Relaxed surfaces of WAlO4 (C2/m)

Miller indices refer to the conventional cell with roughly a = 9.1 Å, b = 5.7 Å, c = 4.5 Å, beta = 92.3°. A slab's termination, or an adsorbate's site, needn't be the most stable one. Unless it was free, the lattice is the bulk crystal's, which may come from another functional.

A (20-1) slab (16 Al, 64 O and 16 W atoms), relaxed in r2SCAN+rVV10:
96
Lattice="6.9203 0 0 -2.2048 10.4065 0 0 0 27.5489" pbc="T T F"
O 0.58 1.983 7.239
O 2.938 7.187 7.239
O 2.197 4.386 7.442
O 4.555 9.59 7.442
W 0.396 0.627 8.602
O 3.276 2.285 8.609
W 1.478 3.017 8.602
O 4.488 4.961 8.609
W 2.754 5.83 8.602
O -1.287 7.488 8.609
W 3.836 8.22 8.602
O -0.074 10.164 8.609
O 5.454 1.343 8.682
O -0.288 3.944 8.682
O 0.891 6.546 8.682
O 2.069 9.148 8.682
Al 4.961 3.134 8.824
Al 0.398 8.337 8.824
Al 3.833 0.509 9
Al -0.729 5.712 9
O 2.035 4.46 9.975
O 4.392 9.664 9.975
O 0.868 1.853 10.11
O 3.226 7.056 10.11
O 4.872 3.175 10.614
O 0.309 8.378 10.614
O 3.73 0.556 10.803
O -0.833 5.76 10.803
Al 1.997 4.478 11.823
Al 4.355 9.681 11.823
O 1.392 0.031 12.002
O 6.043 1.103 11.99
Al 0.87 1.853 12.021
O 2.584 2.661 12.002
O 0.281 3.66 11.99
O 3.749 5.234 12.002
O 1.48 6.307 11.99
Al 3.227 7.056 12.021
O 4.941 7.864 12.002
O 2.639 8.863 11.99
W 4.357 1.978 12.104
W 5.433 4.352 12.104
W -0.206 7.181 12.104
W 0.87 9.555 12.104
O 3.705 0.568 13.391
O -0.858 5.771 13.391
O 4.914 3.156 13.583
O 0.351 8.359 13.583
O 2.001 4.476 13.75
O 4.359 9.679 13.75
O 0.852 1.861 13.942
O 3.21 7.064 13.942
W 0.2 0.451 15.229
W 1.482 3.28 15.229
W 2.557 5.654 15.229
W 3.84 8.484 15.229
Al 3.687 0.576 15.311
O 5.434 1.325 15.342
O 3.165 2.398 15.331
O -0.287 3.972 15.342
O 4.331 4.971 15.331
Al -0.875 5.779 15.311
O 0.872 6.529 15.342
O -1.398 7.601 15.331
O 2.071 9.175 15.342
O -0.232 10.174 15.331
Al 4.917 3.155 15.509
Al 0.355 8.358 15.509
O 0.826 1.872 16.53
O 3.184 7.076 16.53
O 2.043 4.457 16.718
O 4.4 9.66 16.718
O 3.687 0.576 17.222
O -0.875 5.779 17.222
O 4.879 3.172 17.357
O 0.316 8.375 17.357
Al 0.722 1.92 18.333
Al 3.08 7.123 18.333
Al 1.952 4.498 18.509
Al 4.31 9.701 18.509
O 6.023 1.086 18.65
O 0.281 3.688 18.65
O 1.46 6.289 18.65
O 2.639 8.891 18.65
O 1.28 0.144 18.724
W 4.16 1.802 18.73
O 2.425 2.671 18.724
W 5.435 4.616 18.73
O 3.638 5.347 18.724
W -0.403 7.006 18.73
O 4.783 7.875 18.724
W 0.872 9.819 18.73
O 4.716 3.246 19.89
O 0.153 8.449 19.89
O 3.975 0.446 20.093
O -0.587 5.649 20.093

A (20-1) slab (24 Al, 96 O and 24 W atoms), relaxed in r2SCAN+rVV10 with the first 48 atoms held:
144
Lattice="6.9203 0 0 -2.2048 10.4065 0 0 0 34.1065" pbc="T T F"
O 2.383 5.192 13.928
O -2.179 10.395 13.928
O 1.171 2.605 14.116
O 3.528 7.809 14.116
Al 5.263 3.887 15.309
Al 0.701 9.09 15.309
O 2.317 0.494 15.419
W 0.543 1.183 15.414
O 5.776 2.063 15.409
O 3.513 3.136 15.419
W 1.826 4.015 15.414
O 0.052 4.704 15.409
O 4.674 5.698 15.419
W 2.901 6.387 15.414
O 1.213 7.266 15.409
O -1.049 8.339 15.419
W 4.184 9.218 15.414
O 2.41 9.907 15.409
Al 4.026 1.311 15.519
Al -0.536 6.515 15.519
O 1.198 2.593 16.712
O 3.556 7.796 16.712
O 6.906 0.006 16.9
O 2.344 5.21 16.9
O 5.257 3.89 17.206
O 0.694 9.093 17.206
O 4.044 1.303 17.394
O -0.518 6.506 17.394
Al 1.216 2.585 18.588
Al 3.574 7.788 18.588
O 1.729 0.76 18.688
O 6.387 1.833 18.697
W 4.7 2.713 18.693
O 2.926 3.402 18.688
O 0.628 4.395 18.697
W 5.774 5.085 18.693
O 4.087 5.964 18.688
O 1.824 7.037 18.697
W 0.137 7.916 18.693
O -1.637 8.605 18.688
O 2.985 9.599 18.697
W 1.212 10.288 18.693
Al 6.9 0.009 18.798
Al 2.337 5.213 18.798
O 4.072 1.291 19.991
O -0.491 6.494 19.991
O 5.217 3.908 20.179
O 0.655 9.111 20.179
O 0.942 2.709 7.339
O 3.3 7.912 7.339
O 2.541 5.12 7.545
O -2.022 10.323 7.545
O 2.485 0.489 8.656
W 0.749 1.356 8.705
O 5.805 2.073 8.739
O 3.629 3.013 8.656
W 1.832 3.745 8.704
O 0.064 4.675 8.739
O 4.842 5.692 8.656
W 3.107 6.559 8.705
O 1.242 7.276 8.739
O -0.934 8.217 8.656
W 4.19 8.949 8.704
O 2.422 9.879 8.739
Al 5.314 3.864 8.858
Al 0.752 9.067 8.858
Al 4.186 1.239 9.023
Al -0.377 6.442 9.023
O 2.381 5.193 10.081
O -2.181 10.396 10.081
O 1.22 2.583 10.213
O 3.578 7.786 10.213
O 5.216 3.908 10.644
O 0.653 9.112 10.644
O 4.078 1.288 10.83
O -0.485 6.491 10.83
Al 6.91 0.005 11.956
Al 2.348 5.208 11.956
O 1.734 0.766 12.097
O 6.392 1.832 12.089
W 4.694 2.694 12.124
O 2.925 3.394 12.097
O 0.632 4.393 12.089
W 5.785 5.101 12.123
O 4.092 5.969 12.097
O 1.829 7.035 12.089
W 0.131 7.897 12.124
O -1.637 8.598 12.097
O 2.989 9.596 12.089
W 1.222 10.304 12.123
Al 1.211 2.587 12.17
Al 3.568 7.791 12.17
O 4.046 1.302 13.426
O -0.516 6.506 13.426
O 5.254 3.891 13.563
O 0.692 9.094 13.563
O 1.195 2.594 20.463
O 3.553 7.797 20.463
O 2.365 5.2 20.659
O -2.198 10.403 20.659
W 0.648 1.413 21.936
W 1.722 3.784 21.936
W 3.006 6.617 21.936
W 4.08 8.987 21.936
O 2.338 0.54 21.996
Al 4.081 1.287 22.049
O 5.792 2.092 21.998
O 3.493 3.089 21.996
Al 5.209 3.912 22.04
O 0.041 4.673 21.998
O 4.696 5.743 21.996
Al -0.482 6.49 22.049
O 1.229 7.295 21.998
O -1.069 8.293 21.996
Al 0.646 9.115 22.04
O 2.399 9.876 21.998
O 2.366 5.199 23.227
O -2.196 10.402 23.227
O 1.192 2.596 23.421
O 3.549 7.799 23.421
O 5.213 3.91 23.895
O 0.65 9.113 23.895
O 4.045 1.303 24.004
O -0.518 6.506 24.004
Al 6.805 0.052 25.03
Al 2.242 5.255 25.03
Al 1.11 2.632 25.212
Al 3.468 7.836 25.212
O 6.363 1.817 25.335
O 0.624 4.423 25.335
O 1.801 7.02 25.335
O 2.982 9.627 25.335
O 1.587 0.805 25.413
W 4.591 2.741 25.392
O 2.798 3.479 25.413
W 5.682 5.147 25.392
O 3.944 6.008 25.413
W 0.028 7.944 25.392
O -1.764 8.682 25.413
W 1.119 10.35 25.392
O 3.877 1.379 26.559
O -0.685 6.582 26.559
O 5.5 3.779 26.748
O 0.938 8.982 26.748
